Relaxed structures: amorphous Sb31Ge18Se51

A learned potential made each cell by melting and quenching, and DFT then relaxed it at 0 K.

A cell of the glass, with its volume free (Ge18Sb30Se50), relaxed in r2SCAN+rVV10:
98
Lattice="14.3562 0 0 0 14.3562 0 0 0 14.3562" pbc="T T T"
Se 9.791 5.283 0.041
Sb 12.032 3.7 0.183
Se 0.157 6.168 0.239
Se 4.32 7.438 0.188
Se 0.387 2.285 0.28
Sb 8.749 12.287 0.922
Sb 10.057 7.981 1.061
Se 12.098 14.262 1.123
Sb 10.193 1.768 1.284
Sb 4.241 9.747 1.499
Sb 4.42 0.101 1.584
Se 7.2 3.564 1.554
Se 2.958 4.067 1.733
Sb 7.096 9.998 1.776
Ge 3.658 6.288 2.168
Se 10.816 10.482 2.272
Sb 13.634 4.886 2.361
Sb 1.073 12.258 2.453
Ge 5.993 1.953 2.855
Se 1.823 7.651 2.948
Sb 1.873 0.655 3.001
Se 12.138 6.918 3.013
Se 5.226 12.527 3.207
Ge 7.61 13.034 3.301
Sb 11.572 13.922 3.611
Sb 5.741 5.833 3.807
Se 9.506 4.29 3.957
Se 8.384 8.003 3.969
Se 7.669 0.886 4.219
Se 12.691 1.866 4.323
Sb 13.397 8.873 4.345
Ge 9.732 9.97 4.308
Se 13.582 12.395 4.259
Se 4.844 3.444 4.406
Ge 2.295 8.122 5.248
Se 8.494 11.807 5.202
Se 2.808 13.912 5.162
Ge 11.033 3.215 5.364
Sb 10.08 6.463 5.406
Se 2.357 10.528 5.407
Se 1.507 3.241 6.01
Se 5.786 9.384 5.988
Se 11.399 9.482 5.956
Sb 4.627 7.075 6.216
Se 0.197 7.517 6.246
Se 12.351 4.776 6.561
Ge 2.469 1.223 6.787
Ge 3.97 10.402 7.184
Se 9.989 2.146 7.273
Se 4.835 1.499 7.431
Se 8.519 5.794 7.365
Sb 5.221 4.107 7.518
Sb 2.366 4.866 7.843
Se 11.817 13.431 7.798
Sb 12.568 1.555 7.851
Sb 14.088 12.125 7.864
Se 4.759 12.436 8.031
Ge 10.449 4.661 8.377
Se 8.347 9.281 8.425
Se 2.671 9.14 8.74
Sb 1.07 0.198 8.781
Sb 8.234 11.815 9.142
Se 11.664 7.998 9.613
Ge 3.395 13.501 9.804
Se 5.941 4.19 10.019
Sb 1.826 3.117 10.14
Sb 4.794 1.792 10.333
Se 7.024 0.469 10.437
Ge 9.459 8.542 10.369
Se 14.034 11.364 10.395
Ge 12.251 2.321 10.468
Se 10.404 12.035 10.556
Se 13.783 4.167 10.752
Sb 3.889 8.328 10.93
Se 8.369 6.54 11.105
Ge 1.854 12.014 11.073
Se 10.118 3.258 11.229
Se 1.8 6.851 11.226
Se 6.786 11.085 11.229
Sb 12.593 7.018 11.814
Se 12.682 0.499 11.928
Ge 5.756 13.281 11.969
Sb 3.263 4.793 12.063
Ge 10.302 5.568 12.073
Ge 0.587 1.291 12.341
Sb 9.328 10.406 12.338
Ge 2.737 10.225 12.453
Sb 8.924 1.173 13.031
Se 4.719 2.107 13.11
Se 1.574 13.462 13.146
Sb 6.981 3.376 13.319
Se 11.623 8.956 13.415
Se 4.359 11.337 13.814
Se 0.949 9.582 13.868
Ge 1.608 4.328 14.133
Se 7.741 8.397 14.194
Sb 14.057 11.892 14.21
Se 7.021 13.955 14.152

A cell of the glass, with its volume free (Ge18Sb32Se52), relaxed in r2SCAN+rVV10:
102
Lattice="14.4828 0 0 0 14.4828 0 0 0 14.4828" pbc="T T T"
Sb 12.963 9.228 0.168
Se 5.089 5.081 0.286
Ge 9.923 3.372 0.449
Sb 4.538 13.209 0.354
Sb 3.747 2.665 0.544
Sb 8.047 6.792 0.697
Sb 13.763 2.309 0.796
Se 13.758 4.944 0.76
Sb 5.401 7.972 0.86
Ge 13.94 11.636 1.024
Se 7.615 2.684 1.127
Se 6.794 10.459 1.145
Ge 10.9 14.124 1.186
Se 1.86 7.97 1.449
Ge 8.895 9.231 1.413
Se 8.597 13.526 1.453
Se 2.475 14.353 1.489
Ge 2.591 10.168 2.016
Se 11.263 1.863 2.075
Se 11.614 6.932 2.353
Se 2.526 3.87 2.481
Se 12.181 12.571 2.45
Ge 7.761 0.929 2.695
Sb 5.561 4.521 2.877
Se 0.802 11.355 2.998
Se 7.886 6.116 3.258
Se 5.611 0.411 3.468
Sb 0.72 2.201 3.464
Sb 10.354 5.004 3.571
Se 4.248 10.395 3.684
Se 4.738 6.795 3.895
Sb 2.121 6.996 3.852
Ge 9.119 9.551 3.853
Se 13.572 4.079 4.236
Ge 11.118 8.252 4.311
Sb 9.484 12.121 4.401
Se 8.946 1.489 4.694
Se 12.395 0.33 5.18
Se 12.833 9.556 5.194
Sb 2.441 9.532 5.438
Se 7.159 11.82 5.568
Se 5.791 3.446 5.834
Se 10.56 6.398 5.753
Sb 7.281 9.223 5.857
Sb 6.632 0.936 5.998
Se 2.282 3.604 6.075
Ge 0.095 4.33 6.382
Sb 14.092 13.229 6.434
Se 1.943 14.274 6.41
Sb 11.122 11.126 6.579
Sb 8.082 4.301 6.823
Se 3.573 7.642 6.922
Se 14.074 6.584 7.039
Se 4.079 11.557 7.221
Sb 11.176 0.931 7.393
Sb 9.492 9.064 7.756
Se 9.46 13.399 7.817
Ge 2.153 1.697 8.03
Se 13.504 3.178 8.179
Se 6.96 6.094 8.288
Se 4.54 0.756 8.426
Se 8.043 2.225 8.435
Se 0.671 9.795 8.369
Ge 5.481 9.928 8.448
Sb 4.73 4.784 8.521
Se 13.168 14.238 8.675
Se 10.338 5.487 8.927
Ge 2.319 8.177 8.906
Ge 2.408 11.532 9.048
Sb 12.989 5.543 9.167
Sb 12.622 11.373 9.336
Ge 5.834 2.508 9.429
Ge 8.809 10.557 9.942
Se 6.656 11.595 9.925
Sb 1.829 5.805 10.157
Sb 10.233 12.764 10.223
Se 3.681 9.643 10.281
Se 12.16 8.911 10.506
Se 1.151 0.562 10.588
Se 11.228 2.415 11.039
Se 4.267 5.707 10.961
Ge 10.149 4.522 11.096
Ge 3.124 1.731 11.442
Se 13.564 12.115 11.805
Sb 1.723 12.853 11.839
Sb 14.194 9.477 12.001
Se 8.079 0.511 12.093
Sb 6.38 2.466 12.098
Se 7.992 4.575 12.11
Sb 8.998 9.074 12.218
Se 0.831 6.682 12.405
Se 4.392 14.122 12.383
Se 11.315 5.988 12.611
Sb 13.587 4.702 12.686
Se 5.471 8.194 12.729
Sb 6.581 10.561 12.893
Ge 10.009 1.629 12.997
Se 1.841 2.778 13.322
Se 11.439 14.197 13.38
Sb 10.47 10.606 14.171
Se 3.282 10.953 14.335
Sb 0.494 13.897 14.345

A cell of the glass, with its volume free (Ge18Sb30Se50), relaxed in r2SCAN+rVV10:
98
Lattice="14.2542 0 0 0 14.2542 0 0 0 14.2542" pbc="T T T"
Se 8.011 8.474 0.144
Se 6.744 1.57 0.174
Se 0.155 2.305 0.208
Ge 1.022 4.64 0.171
Se 3.291 0.018 0.335
Sb 12.364 6.281 0.584
Se 10.847 0.628 0.711
Se 10.806 4.172 0.681
Sb 4.484 2.234 1.288
Ge 12.235 2.395 1.35
Se 2.606 10.254 1.347
Ge 4.443 8.589 1.378
Sb 0.346 13.352 1.47
Ge 6.066 11.8 1.88
Sb 11.791 12.632 1.868
Se 14.199 5.342 2.264
Sb 1.073 8.148 2.278
Se 8.064 12.975 2.257
Ge 4.043 13.164 2.381
Se 6.49 4.157 2.52
Se 3.381 6.751 2.5
Se 10.223 8.214 2.467
Se 13.456 10.295 2.85
Sb 6.426 9.392 3.01
Sb 0.901 1.465 3.05
Sb 1.909 11.946 3.509
Se 4.645 0.922 3.571
Sb 8.35 2.304 3.582
Se 12.684 2.118 3.687
Ge 11.799 9.031 3.918
Sb 8.204 6.649 4.171
Se 3.071 4.097 4.334
Sb 10.121 4.454 4.4
Ge 8.097 12.002 4.541
Ge 5.455 4.252 4.685
Sb 11.781 13.14 4.744
Se 12.829 7.146 5.075
Ge 0.843 8.113 5.052
Sb 4.525 10.117 5.154
Se 5.566 12.509 5.174
Se 1.077 14.077 5.302
Se 9.41 14.079 5.354
Se 10.882 10.693 5.491
Se 6.016 6.272 5.708
Sb 6.555 2.071 5.844
Se 9.195 8.013 6.172
Se 0.41 10.122 6.332
Ge 2.646 3.054 6.419
Se 2.271 6.874 6.456
Sb 3.228 0.458 6.59
Se 0.284 3.463 6.71
Sb 10.304 3.931 7.181
Sb 12.494 9.084 7.355
Se 5.379 9.41 7.548
Se 7.825 3.318 7.79
Se 4.108 3.967 8.081
Sb 9.822 6.567 8.251
Ge 14.138 1.872 8.446
Ge 1.99 8.446 8.404
Sb 5.518 11.867 8.389
Se 13.298 13.874 8.369
Sb 7.071 5.912 8.903
Se 2.273 11.617 8.874
Se 8.128 11.811 8.887
Se 10.11 0.726 8.988
Se 2.144 1.207 9.095
Se 13.92 7.286 9.081
Se 6.086 0.829 9.434
Se 12.475 10.825 9.37
Ge 0.964 13.382 9.704
Sb 2.412 4.852 9.905
Ge 8.165 13.978 9.887
Se 3.619 7.079 10.06
Se 13.174 3.151 10.153
Se 7.288 8.282 10.567
Ge 13.282 8.977 10.645
Sb 9.515 9.743 10.766
Se 10.073 4.286 10.924
Sb 4.009 11.428 10.867
Sb 7.484 3.944 11.078
Sb 11.072 1.884 11.156
Sb 4.376 0.071 11.283
Se 3.673 3.676 11.863
Se 11.368 8.061 11.926
Se 0.862 9.518 11.941
Se 0.936 13.687 11.992
Se 8.602 13.932 12.209
Se 12.021 11.925 12.425
Ge 6.582 7.528 12.75
Se 13.913 5.699 12.789
Sb 3.938 7.981 12.971
Ge 6.321 13.946 13.026
Ge 0.091 11.59 13.169
Se 7.131 5.27 13.277
Sb 8.87 10.765 13.48
Se 5.84 11.679 13.724
Sb 3.746 5.192 14.04
Sb 11.578 9.926 14.025

A cell of the glass, with its volume free (Ge18Sb32Se52), relaxed in r2SCAN+rVV10:
102
Lattice="14.4864 0 0 0 14.4864 0 0 0 14.4864" pbc="T T T"
Se 10.439 6.152 0.164
Se 2.118 3.76 0.316
Sb 10.269 9.527 0.632
Se 2.05 9.921 0.695
Se 4.936 12.785 0.66
Sb 8.091 5.292 0.944
Se 13.224 8.259 1.331
Ge 4.191 9.052 1.261
Sb 6.894 11.285 1.537
Sb 13.912 4.774 1.611
Se 8.291 14.243 1.68
Se 5.68 2.006 2.033
Se 4.312 6.768 1.978
Ge 11.244 2.068 2.248
Se 8.379 8.546 2.261
Sb 11.669 6.416 2.437
Ge 4.707 14.325 2.404
Se 10.914 11.164 2.638
Se 2.37 0.245 2.764
Se 13.483 2.546 2.779
Se 11.585 14.411 3.183
Se 9.613 3.471 3.287
Se 4.656 10.162 3.323
Sb 1.366 7.657 3.441
Sb 4.053 3.133 3.706
Se 0.835 5.173 3.766
Ge 9.361 13.555 3.811
Se 0.625 11.448 4.01
Sb 5.499 7.689 4.183
Sb 10.059 9.185 4.168
Se 6.088 4.702 4.384
Se 5.798 13.773 4.464
Sb 2.163 13.346 4.982
Se 13.898 8.228 5.125
Sb 8.983 1.783 5.222
Ge 3.141 7.437 5.454
Se 8.275 10.326 5.674
Se 0.175 0.296 5.813
Sb 4.601 1.172 5.855
Se 12.224 4.306 5.884
Ge 0.652 10.061 5.944
Sb 12.879 12.963 6.346
Sb 9.259 6.357 6.423
Sb 6.661 3.12 6.575
Sb 1.464 3.379 6.654
Se 2.797 9.404 6.806
Sb 3.498 5.335 7.122
Sb 10.816 2.724 7.376
Sb 6.786 7.411 7.462
Se 10.961 8.029 7.53
Ge 13.834 4.796 7.62
Sb 5.522 12.012 7.724
Sb 9.825 10.39 7.843
Se 14.131 11.177 7.766
Se 8.98 13.636 7.832
Se 9.239 4.61 8.315
Se 3.157 12.75 8.448
Sb 14.199 7.36 8.525
Se 12.694 14.356 8.547
Se 1.859 1.98 8.894
Ge 6.924 13.868 9.129
Ge 7.85 9.103 9.168
Se 6.387 1.702 9.265
Sb 6.041 5.51 9.43
Sb 2.127 6.196 9.428
Se 13.043 3.686 9.617
Ge 10.668 13.697 9.578
Se 5.794 10.328 9.701
Ge 4.087 1.294 10.408
Sb 12.303 6.247 10.509
Sb 1.624 9.786 10.701
Se 10.177 1.16 10.817
Sb 4.015 7.862 10.797
Se 10.67 11.722 10.827
Sb 1.29 3.664 10.91
Sb 3.138 12.231 11.011
Se 8.685 8.276 11.235
Se 0.966 13.645 11.218
Se 4.028 3.649 11.304
Ge 13.232 11.061 11.265
Se 7.156 13.011 11.342
Ge 7.793 6.019 11.393
Se 9.613 4.45 11.743
Se 12.14 8.814 11.972
Ge 8.669 0.076 12.34
Se 13.627 5.594 12.708
Se 3.03 6.87 13.077
Ge 1.584 8.754 13.146
Se 7.231 1.791 13.15
Ge 1.395 1.955 13.245
Se 3.527 0.709 13.468
Se 6.568 6.09 13.469
Ge 13.766 7.874 13.455
Se 13.372 11.395 13.746
Ge 8.911 3.358 13.789
Sb 0.913 13.01 13.775
Se 8.675 11.271 13.859
Sb 4.477 3.098 13.955
Se 5.904 9.596 14.233
Se 10.987 2.192 14.321
Se 14.149 0.663 14.364
Sb 10.072 13.518 14.43

A cell of the glass, with its volume free (Ge18Sb30Se50), relaxed in r2SCAN+rVV10:
98
Lattice="14.222 0 0 0 14.222 0 0 0 14.222" pbc="T T T"
Se 1.494 13.776 0.112
Se 4.424 1.667 0.172
Sb 7.404 7.301 0.204
Se 11.481 4.771 0.52
Se 9.787 8.542 0.587
Se 2.052 8.909 0.774
Ge 0.253 2.79 0.864
Se 0.648 5.21 0.893
Se 4.859 11.775 0.854
Sb 6.074 3.58 1.105
Se 8.861 12.298 1.266
Sb 2.394 1.428 1.729
Ge 12.031 2.517 1.672
Sb 3.256 6.657 1.752
Sb 0.916 11.92 1.878
Se 8.154 5.818 2.227
Sb 11.565 10.767 2.172
Se 13.312 8.688 2.361
Sb 6.663 0.14 2.465
Se 5.201 8.215 2.594
Sb 6.822 11.354 2.754
Sb 12.819 13.37 2.806
Se 4.573 4.315 3.039
Sb 8.637 2.832 3.125
Ge 0.306 5.21 3.274
Ge 6.252 6.25 3.82
Sb 2.897 13.228 3.79
Se 12.206 5.37 4.013
Se 1.879 6.875 3.971
Se 8.733 0.259 4.11
Se 0.828 3.057 4.096
Se 5.087 1.012 4.334
Ge 12.955 9.109 4.618
Se 10.797 10.064 4.568
Se 4.244 11.241 4.96
Se 0.305 10.883 5.165
Se 7.677 3.776 5.326
Ge 7.194 8.489 5.265
Ge 9.739 5.163 5.558
Se 11.591 1.649 5.695
Se 7.966 10.89 5.658
Sb 12.925 13.288 5.665
Sb 1.288 0.299 5.942
Sb 13.103 3.838 6.001
Sb 7.008 0.553 6.191
Se 13.628 7.493 6.235
Ge 6.065 12.203 6.249
Sb 4.125 5.585 6.35
Se 9.181 7.537 6.537
Se 3.649 2.964 6.672
Se 5.286 8.577 6.9
Sb 1.202 9.266 7.038
Se 9.499 13.554 7.312
Se 10.935 4.517 7.674
Se 11.626 10.38 8.02
Se 6.004 5.154 8.073
Se 1.579 13.037 8.126
Se 2.192 5.974 8.172
Sb 10.641 1.755 8.297
Ge 2.456 3.644 8.582
Ge 6.306 7.43 8.707
Se 0.31 2.592 8.755
Se 8.282 2.788 8.774
Sb 5.795 11.816 8.905
Sb 5.045 0.349 8.968
Ge 13.619 9.539 8.986
Sb 8.922 7.47 9.112
Ge 8.483 12.277 9.093
Ge 0.978 0.514 9.753
Sb 13.63 7.034 10.027
Sb 9.916 10.116 9.965
Sb 2.979 9.073 10.15
Ge 7.274 1.192 10.222
Se 13.006 14.124 10.64
Se 3.423 3.404 10.758
Se 5.232 7.914 10.792
Se 0.089 10.982 10.777
Se 8.839 13.771 10.963
Sb 3.24 0.841 11.27
Se 11.165 3.576 11.273
Sb 6.404 4.709 11.524
Se 1.41 7.552 11.654
Se 11.797 7.882 11.7
Sb 3.27 11.336 11.992
Ge 12.496 1.72 12.105
Se 6.968 2.262 12.344
Se 7.471 10.255 12.351
Se 8.624 5.901 12.486
Se 0.321 2.837 12.615
Ge 12.94 5.044 12.721
Sb 5.977 12.395 12.717
Sb 13.213 9.781 12.844
Se 11.285 11.633 12.881
Ge 9.699 3.517 13.417
Se 4.963 5.451 13.54
Ge 9.323 10.627 13.837
Sb 4.254 9.417 13.907
Se 11.308 1.002 14.006

A cell of the glass, with its volume free (Ge18Sb32Se52), relaxed in r2SCAN+rVV10:
102
Lattice="14.3883 0 0 0 14.3883 0 0 0 14.3883" pbc="T T T"
Se 13.401 4.37 0.119
Sb 9.363 3.475 0.265
Ge 9.987 9.334 0.331
Se 0.535 0.741 0.807
Se 1.511 7.214 0.769
Ge 5.773 3.201 0.931
Se 10.084 11.624 0.891
Se 5.722 9.212 1.14
Se 10.607 0.612 1.284
Se 4.756 5.512 1.395
Se 14.373 10.946 1.416
Ge 14.273 2.833 1.687
Se 8.232 6.235 1.681
Sb 8.044 1.406 1.773
Sb 11.885 5.109 2.152
Ge 4.502 12.812 2.263
Sb 12.534 12.577 2.366
Se 1.877 3.72 2.685
Sb 9.636 8.129 2.701
Se 3.539 0.501 2.819
Ge 1.394 6.076 2.861
Se 3.3 10.935 3.09
Se 12.483 2.82 3.282
Se 6.694 12.767 3.317
Se 13.568 6.567 3.65
Se 8.857 3.141 3.778
Se 0.19 13.627 3.969
Sb 7.354 9.444 4.248
Se 2.901 6.978 4.394
Sb 11.614 10.714 4.384
Ge 6.592 3.337 4.625
Ge 2.051 12.209 4.65
Sb 6.107 0.289 5.025
Se 6.591 7.089 5.075
Se 10.319 6.203 5.271
Sb 3.235 0.103 5.495
Se 0.993 10.21 5.514
Se 11.495 0.358 5.602
Ge 4.205 5.177 5.718
Sb 14.039 4.494 5.94
Sb 9.966 12.534 5.885
Ge 13.37 11.279 6.298
Ge 8.285 6.239 6.544
Se 8.639 9.948 6.518
Sb 9.64 2.327 6.637
Se 2.72 3.342 6.555
Ge 11.386 4.485 6.561
Se 4.693 11.214 6.672
Sb 13.782 13.941 6.734
Ge 3.178 9.112 6.821
Se 7.385 4.032 7.039
Se 0.103 6.799 7.08
Sb 7.574 14.09 7.41
Se 4.001 6.611 7.829
Se 1.987 13.489 8.124
Se 12.489 10.072 8.189
Se 13.989 3.062 8.297
Se 5.646 1.192 8.381
Sb 7.048 11.284 8.386
Ge 10.975 11.942 8.387
Se 11.412 5.757 8.61
Ge 3.495 11.788 8.676
Ge 1.894 3.762 8.77
Sb 9.018 7.51 8.828
Se 2.4 9.731 9.135
Se 10.422 1.983 9.152
Sb 1.57 6.475 9.199
Se 12.484 13.668 9.273
Se 6.601 8.384 9.584
Sb 5.513 6.02 10.015
Se 9.303 11.492 9.961
Sb 2.499 1.638 10.349
Sb 12.463 4.184 10.43
Sb 14.231 11.873 10.524
Se 4.987 12.41 10.455
Ge 8.702 2.817 10.614
Sb 6.752 0.896 10.823
Sb 8.423 5.577 10.92
Se 13.91 6.25 11.339
Ge 11.849 7.737 11.438
Sb 4.803 2.891 11.604
Sb 4.747 9.851 11.725
Se 0.797 2.896 11.935
Sb 3.619 7.019 11.953
Se 1.218 13.504 12.115
Se 10.654 5.687 12.301
Se 12.261 11.704 12.284
Se 0.981 9.655 12.366
Se 10.208 2.2 12.498
Sb 13.839 0.826 12.825
Se 8.55 8.871 12.879
Se 7.102 4.087 13.424
Sb 9.783 13.905 13.425
Se 7.296 0.004 13.731
Ge 13.537 10.295 13.699
Sb 6.761 10.805 13.667
Se 4.058 2.084 13.942
Se 12.167 8.296 14.032
Sb 2.779 5.163 14.056
Sb 6.489 6.96 14.183
Sb 3.138 10.086 14.171
Se 4.327 12.549 14.285
